Relaxed structures: Fddd Sc2Se3(001) on R-3c LaAlO3(10-14)

2 cells of Sc2Se3(001) on 2 of LaAlO3(10-14), with [100] along [20-2-1]; the film is strained by −1.3% and −1.7% in the plane and +0.9% along its normal. The learned potential PET-MAD placed the film on the substrate, for up to three pairs of terminations. DFT then relaxed up to 6 Å on each side of the interface, with the rest of the substrate held and the rest of the film rigid, and the same atoms of each slab alone.

The strained slab of Fddd Sc2Se3(001) alone (32 Sc and 48 Se atoms), relaxed in r2SCAN+rVV10:
80
Lattice="0 7.5583 0 -10.6992 0 0 0 0 34.56" pbc="T T F"
Se -9.168 0.019 6.633
Se -4.098 0.003 6.633
Se -9.448 3.782 6.633
Se -3.819 3.798 6.633
Sc -6.633 0.011 6.987
Sc -1.284 3.79 6.987
Sc -9.308 1.901 8.526
Sc -3.959 1.901 8.523
Sc -9.308 5.679 8.523
Sc -3.958 5.681 8.527
Se -1.274 1.845 8.659
Se -6.643 1.954 8.661
Se -6.623 5.625 8.659
Se -1.293 5.733 8.661
Se -3.967 0.027 10.485
Se -9.316 3.806 10.485
Se -3.949 3.773 10.485
Se -9.299 7.552 10.485
Sc -6.633 0.009 10.578
Sc -1.283 3.788 10.578
Se -6.631 1.882 12.47
Sc -3.958 1.901 12.45
Se -1.287 1.916 12.473
Sc -9.307 5.68 12.45
Se -6.637 5.695 12.473
Se -1.281 5.661 12.47
Se -9.308 0.007 14.378
Sc -6.631 0.012 14.396
Se -3.957 0.015 14.378
Sc -1.282 0.008 14.361
Se -9.306 3.795 14.378
Sc -6.632 3.787 14.361
Se -3.958 3.786 14.378
Sc -1.282 3.791 14.396
Se -6.633 1.916 16.285
Sc -3.958 1.901 16.305
Se -1.285 1.882 16.285
Sc -9.307 5.68 16.305
Se -6.634 5.661 16.285
Se -1.284 5.695 16.285
Se -3.955 0.03 18.272
Sc -1.283 0.01 18.251
Se -9.305 3.809 18.272
Sc -6.633 3.789 18.251
Se -3.961 3.772 18.272
Se -9.311 7.551 18.272
Sc -9.306 1.902 20.16
Se -6.632 1.905 20.181
Sc -3.958 1.899 20.197
Se -1.283 1.896 20.177
Sc -9.307 5.678 20.197
Se -6.632 5.676 20.177
Sc -3.957 5.681 20.16
Se -1.283 5.684 20.181
Se -9.311 0.027 22.085
Sc -1.284 0.011 22.107
Se -9.306 3.772 22.086
Sc -6.633 3.79 22.107
Se -3.961 3.806 22.085
Se -3.956 7.551 22.086
Sc -9.311 1.901 23.974
Sc -3.961 5.68 23.974
Se -6.647 1.911 24.064
Se -1.272 1.889 24.059
Se -6.622 5.668 24.059
Se -1.297 5.69 24.064
Se -3.97 0.081 25.88
Se -3.951 3.725 25.884
Se -9.32 3.86 25.88
Se -9.3 7.504 25.884
Sc -6.636 0.014 26.031
Sc -1.285 0.015 26.033
Sc -6.635 3.794 26.033
Sc -1.286 3.793 26.031
Sc -9.313 1.905 27.539
Sc -3.964 5.684 27.539
Se -6.779 1.894 27.919
Se -1.15 1.907 27.919
Se -6.499 5.686 27.919
Se -1.429 5.673 27.919

The interface (28 Al, 28 La, 84 O, 32 Sc and 48 Se atoms), relaxed in r2SCAN+rVV10:
220
Lattice="0 7.5583 0 -10.6992 0 0 0 0 56" pbc="T T F"
O -9.023 3.75 7.334
O -3.673 3.75 7.334
O -7.03 7.53 7.337
O -1.681 7.53 7.337
O -10.662 1.844 8.308
La -8.033 1.843 8.284
O -5.313 1.844 8.308
La -2.683 1.843 8.284
La -8.016 5.625 8.284
O -5.384 5.625 8.306
La -2.667 5.625 8.284
O -0.035 5.625 8.306
Al -10.488 3.741 8.425
Al -5.138 3.741 8.425
Al -5.562 7.52 8.426
Al -0.212 7.52 8.426
O -6.793 3.704 9.435
O -1.443 3.704 9.435
O -9.258 7.483 9.44
O -3.909 7.483 9.44
O -6.54 0.001 9.936
O -1.19 0.001 9.936
O -9.511 3.781 9.934
O -4.161 3.781 9.934
La -10.692 1.851 11.039
O -8.101 1.855 11.012
La -5.343 1.851 11.039
O -2.752 1.855 11.012
Al -8.023 3.744 11.018
Al -2.673 3.744 11.018
O -7.946 5.633 11.013
La -5.358 5.63 11.039
O -2.597 5.633 11.013
La -0.008 5.63 11.039
Al -8.027 7.523 11.019
Al -2.677 7.523 11.019
O -6.571 3.674 12.231
O -1.222 3.674 12.231
O -9.477 7.453 12.233
O -4.128 7.453 12.233
O -6.819 0.045 12.499
O -1.47 0.045 12.499
O -9.23 3.824 12.5
O -3.88 3.824 12.5
O -10.549 1.861 13.694
La -8.024 1.861 13.694
O -5.199 1.861 13.694
La -2.675 1.861 13.694
Al -5.35 3.75 13.694
Al 0 3.75 13.694
La -8.024 5.64 13.694
O -5.5 5.64 13.694
La -2.675 5.64 13.694
O -0.15 5.64 13.694
Al -5.35 7.53 13.694
Al 0 7.53 13.694
O -6.762 3.647 14.953
O -1.413 3.647 14.953
O -9.287 7.427 14.953
O -3.937 7.427 14.953
O -6.612 0.081 15.103
O -1.262 0.081 15.103
O -9.437 3.861 15.103
O -4.087 3.861 15.103
O -8.175 1.868 16.363
La -5.35 1.868 16.363
O -2.825 1.868 16.363
La 0 1.868 16.363
Al -8.024 3.758 16.363
Al -2.675 3.758 16.363
O -7.874 5.647 16.363
La -5.35 5.647 16.363
O -2.524 5.647 16.363
La 0 5.647 16.363
Al -8.024 7.537 16.363
Al -2.675 7.537 16.363
O -6.612 3.655 17.623
O -1.262 3.655 17.623
O -9.437 7.434 17.623
O -4.087 7.434 17.623
O -6.762 0.089 17.773
O -1.413 0.089 17.773
O -9.287 3.868 17.773
O -3.937 3.868 17.773
O -10.549 1.875 19.033
La -8.024 1.875 19.033
O -5.199 1.875 19.033
La -2.675 1.875 19.033
Al -5.35 3.765 19.033
Al 0 3.765 19.033
La -8.024 5.654 19.033
O -5.5 5.654 19.033
La -2.675 5.654 19.033
O -0.15 5.654 19.033
Al -5.35 7.544 19.033
Al 0 7.544 19.033
O -9.202 7.47 20.193
O -3.852 7.47 20.193
O -6.795 3.688 20.268
O -1.444 3.694 20.269
O -6.556 0.062 20.51
O -1.208 0.062 20.511
O -9.475 3.843 20.522
O -4.127 3.839 20.523
La -10.696 1.887 21.696
O -8.113 1.889 21.715
La -5.373 1.904 21.689
O -2.748 1.896 21.727
Al -8.015 3.765 21.738
Al -2.666 3.778 21.738
O -7.934 5.653 21.724
La -5.362 5.671 21.686
O -2.607 5.656 21.718
La -0.043 5.652 21.679
Al -2.685 7.548 21.709
Al -8.034 7.557 21.706
O -9.577 7.471 22.692
O -4.231 7.554 22.691
O -6.568 3.743 22.911
O -1.22 3.737 22.912
O -1.492 0.009 23.291
O -6.845 0.064 23.291
O -9.207 3.793 23.375
O -3.858 3.829 23.383
Al -5.152 0.011 24.217
Al -10.498 7.542 24.215
O -10.653 1.831 24.323
Al -0.104 3.746 24.321
Al -5.457 3.807 24.323
O -5.394 5.733 24.339
O -5.341 1.886 24.375
La -2.678 1.874 24.448
La -8.012 5.698 24.436
O -0.063 5.674 24.38
La -7.962 1.907 24.605
La -2.601 5.661 24.596
O -8.996 0 25.204
O -3.649 7.539 25.203
O -1.243 3.58 25.712
O -6.607 3.931 25.709
Sc -0.877 2.557 27.447
Sc -6.239 4.961 27.441
Se -8.967 2.008 27.51
Se -3.469 1.961 27.485
Se -3.628 5.484 27.492
Se -8.834 5.56 27.481
Se -0.853 0.199 29.116
Se -6.222 7.309 29.114
Sc -3.534 7.522 29.246
Sc -8.886 7.54 29.264
Sc -3.536 3.736 29.48
Sc -8.886 3.779 29.475
Se -6.204 3.528 29.566
Se -0.87 3.985 29.574
Se -8.893 1.832 31.283
Se -3.521 1.794 31.256
Sc -0.852 1.829 31.268
Se -8.87 5.701 31.294
Sc -6.211 5.676 31.266
Se -3.547 5.692 31.257
Se -0.853 3.734 33.234
Sc -8.879 3.753 33.214
Se -6.209 3.768 33.237
Se -6.202 7.513 33.234
Sc -3.53 7.532 33.214
Se -0.859 7.547 33.237
Se -8.878 1.867 35.142
Sc -6.204 1.86 35.125
Se -3.53 1.859 35.142
Se -8.88 5.638 35.142
Se -3.528 5.647 35.142
Sc -0.854 5.639 35.125
Sc -0.854 1.864 35.16
Sc -6.203 5.643 35.16
Se -6.206 3.734 37.049
Se -0.856 3.768 37.049
Se -6.205 7.547 37.049
Se -0.856 7.513 37.049
Sc -8.879 3.753 37.069
Sc -3.53 7.532 37.069
Se -3.533 1.845 39.036
Se -8.877 1.882 39.036
Sc -6.205 1.862 39.015
Se -8.883 5.624 39.036
Sc -0.855 5.641 39.015
Se -3.527 5.661 39.036
Se -6.204 3.748 40.941
Sc -3.528 3.754 40.925
Se -0.854 3.756 40.945
Sc -8.878 7.533 40.925
Se -6.204 7.536 40.945
Se -0.854 7.528 40.941
Sc -8.879 3.751 40.961
Sc -3.53 7.53 40.961
Se -8.878 1.845 42.85
Se -3.533 1.879 42.849
Se -3.528 5.624 42.85
Se -8.883 5.658 42.849
Sc -6.205 1.863 42.871
Sc -0.856 5.642 42.871
Sc -3.533 3.753 44.738
Sc -8.883 7.532 44.738
Se -6.194 3.741 44.824
Se -0.869 3.763 44.828
Se -6.219 7.542 44.828
Se -0.844 7.52 44.824
Se -3.523 1.798 46.648
Se -8.892 1.933 46.644
Se -8.872 5.577 46.648
Se -3.542 5.712 46.644
Sc -6.207 1.867 46.797
Sc -0.858 1.866 46.795
Sc -6.208 5.645 46.795
Sc -0.857 5.646 46.797
Sc -3.536 3.757 48.303
Sc -8.885 7.536 48.303
Se -1.001 3.746 48.684
Se -6.071 3.759 48.684
Se -6.351 7.525 48.684
Se -0.722 7.538 48.684

The interface (28 Al, 28 La, 84 O, 32 Sc and 48 Se atoms), relaxed in r2SCAN+rVV10:
220
Lattice="0 7.5583 0 -10.6992 0 0 0 0 56" pbc="T T F"
O -7.047 3.746 7.328
O -1.698 3.746 7.328
O -9.006 7.523 7.325
O -3.656 7.523 7.325
O -10.644 1.879 8.289
La -8.034 1.887 8.292
O -5.295 1.879 8.289
La -2.684 1.887 8.292
La -8.015 5.663 8.292
O -5.403 5.656 8.291
La -2.665 5.663 8.292
O -0.053 5.656 8.291
Al -5.57 3.759 8.413
Al -0.221 3.759 8.413
Al -10.479 7.539 8.412
Al -5.129 7.539 8.412
O -6.769 0.034 9.47
O -1.42 0.034 9.47
O -9.282 3.813 9.475
O -3.932 3.813 9.475
O -6.559 3.696 9.902
O -1.21 3.696 9.902
O -9.491 7.476 9.901
O -4.142 7.476 9.901
La -10.697 1.863 11.041
O -8.128 1.865 11.019
La -5.348 1.863 11.041
O -2.779 1.865 11.019
Al -8.01 3.753 11.025
Al -2.66 3.753 11.025
O -7.919 5.645 11.017
La -5.352 5.641 11.042
O -2.57 5.645 11.017
La -0.003 5.641 11.042
Al -8.039 7.532 11.024
Al -2.69 7.532 11.024
O -6.644 0.058 12.314
O -1.294 0.058 12.314
O -9.403 3.838 12.316
O -4.054 3.838 12.316
O -6.74 3.661 12.424
O -1.391 3.661 12.424
O -9.307 7.439 12.426
O -3.958 7.439 12.426
O -10.549 1.861 13.699
La -8.024 1.861 13.699
O -5.199 1.861 13.699
La -2.675 1.861 13.699
Al -5.35 3.75 13.699
Al 0 3.75 13.699
La -8.024 5.64 13.699
O -5.5 5.64 13.699
La -2.675 5.64 13.699
O -0.15 5.64 13.699
Al -5.35 7.53 13.699
Al 0 7.53 13.699
O -6.762 3.647 14.959
O -1.413 3.647 14.959
O -9.287 7.427 14.959
O -3.937 7.427 14.959
O -6.612 0.081 15.109
O -1.262 0.081 15.109
O -9.437 3.861 15.109
O -4.087 3.861 15.109
O -8.175 1.868 16.369
La -5.35 1.868 16.369
O -2.825 1.868 16.369
La 0 1.868 16.369
Al -8.024 3.758 16.369
Al -2.675 3.758 16.369
O -7.874 5.647 16.369
La -5.35 5.647 16.369
O -2.524 5.647 16.369
La 0 5.647 16.369
Al -8.024 7.537 16.369
Al -2.675 7.537 16.369
O -6.612 3.655 17.629
O -1.262 3.655 17.629
O -9.437 7.434 17.629
O -4.087 7.434 17.629
O -6.762 0.089 17.779
O -1.413 0.089 17.779
O -9.287 3.868 17.779
O -3.937 3.868 17.779
O -10.549 1.875 19.039
La -8.024 1.875 19.039
O -5.199 1.875 19.039
La -2.675 1.875 19.039
Al -5.35 3.765 19.039
Al 0 3.765 19.039
La -8.024 5.654 19.039
O -5.5 5.654 19.039
La -2.675 5.654 19.039
O -0.15 5.654 19.039
Al -5.35 7.544 19.039
Al 0 7.544 19.039
O -9.279 3.854 20.28
O -3.929 3.857 20.279
O -6.714 0.079 20.356
O -1.363 0.072 20.357
O -6.627 3.676 20.443
O -1.279 3.68 20.444
O -9.397 7.455 20.443
O -4.049 7.46 20.444
La -10.694 1.878 21.707
O -8.138 1.863 21.725
La -5.37 1.861 21.7
O -2.769 1.855 21.731
Al -8.05 3.757 21.714
Al -2.701 3.765 21.715
La -5.353 5.645 21.692
O -7.909 5.659 21.724
O -2.589 5.656 21.724
La -0.034 5.665 21.685
Al -7.997 7.546 21.742
Al -2.647 7.534 21.742
O -4.215 3.771 22.738
O -9.558 3.87 22.741
O -6.596 0.026 22.958
O -1.247 0.027 22.958
O -6.828 3.677 23.269
O -1.473 3.727 23.269
O -9.242 7.493 23.342
O -3.891 7.472 23.354
Al -5.149 3.744 24.244
Al -10.492 3.771 24.244
Al -0.114 0.006 24.342
O -10.63 1.919 24.333
Al -5.467 7.507 24.342
O -5.33 1.87 24.396
La -2.686 1.876 24.448
La -8.013 5.612 24.435
O -5.411 5.575 24.365
O -0.085 5.632 24.415
La -7.97 1.84 24.607
La -2.606 5.65 24.597
O -8.979 3.754 25.228
O -3.632 3.776 25.223
O -1.262 0.192 25.726
O -6.617 7.389 25.727
Sc -0.909 1.207 27.469
Se -9.001 1.734 27.512
Se -3.504 1.804 27.497
Se -8.855 5.773 27.483
Se -3.647 5.818 27.503
Sc -6.26 6.355 27.455
Se -0.901 3.559 29.126
Se -6.232 4.004 29.122
Sc -8.914 3.774 29.252
Sc -3.565 3.79 29.267
Sc -3.566 0.023 29.483
Sc -8.913 7.541 29.492
Se -6.248 0.229 29.581
Se -0.883 7.327 29.586
Se -8.927 1.942 31.266
Se -3.551 1.947 31.3
Sc -0.892 1.924 31.277
Se -8.899 5.601 31.266
Sc -6.231 5.633 31.276
Se -3.574 5.635 31.291
Sc -3.562 0.001 33.223
Se -0.891 0.016 33.246
Sc -8.911 3.78 33.223
Se -6.24 3.795 33.246
Se -0.885 3.761 33.243
Se -6.234 7.54 33.243
Sc -6.236 1.887 35.134
Sc -0.886 5.666 35.134
Se -8.91 1.894 35.151
Se -3.562 1.886 35.151
Sc -0.886 1.89 35.169
Se -8.912 5.665 35.151
Sc -6.235 5.67 35.169
Se -3.56 5.673 35.151
Se -6.237 0.016 37.058
Sc -3.562 0 37.078
Sc -8.911 3.779 37.078
Se -6.238 3.76 37.058
Se -0.887 3.795 37.058
Se -0.888 7.54 37.058
Se -8.909 1.909 39.045
Sc -6.237 1.888 39.024
Se -3.565 1.872 39.045
Se -8.915 5.651 39.045
Se -3.559 5.688 39.045
Sc -0.887 5.668 39.024
Sc -8.91 0.002 40.934
Se -6.236 3.775 40.95
Sc -3.56 3.781 40.934
Se -0.886 7.554 40.95
Se -6.236 0.004 40.954
Sc -8.911 3.778 40.97
Se -0.886 3.783 40.954
Sc -3.561 7.557 40.97
Se -8.91 1.872 42.859
Sc -6.237 1.89 42.88
Se -3.565 1.906 42.858
Se -8.915 5.685 42.858
Se -3.56 5.651 42.859
Sc -0.887 5.669 42.88
Sc -8.915 0.001 44.747
Sc -3.565 3.78 44.747
Se -6.251 0.011 44.837
Se -6.226 3.768 44.832
Se -0.901 3.79 44.837
Se -0.876 7.547 44.832
Se -3.555 1.825 46.657
Se -8.924 1.96 46.653
Se -8.904 5.604 46.657
Se -3.574 5.739 46.653
Sc -6.239 1.894 46.806
Sc -0.89 1.892 46.804
Sc -6.24 5.672 46.804
Sc -0.889 5.673 46.806
Sc -8.917 0.005 48.312
Sc -3.568 3.784 48.312
Se -0.753 0.006 48.693
Se -6.103 3.785 48.693
Se -1.033 3.772 48.692
Se -6.383 7.552 48.692
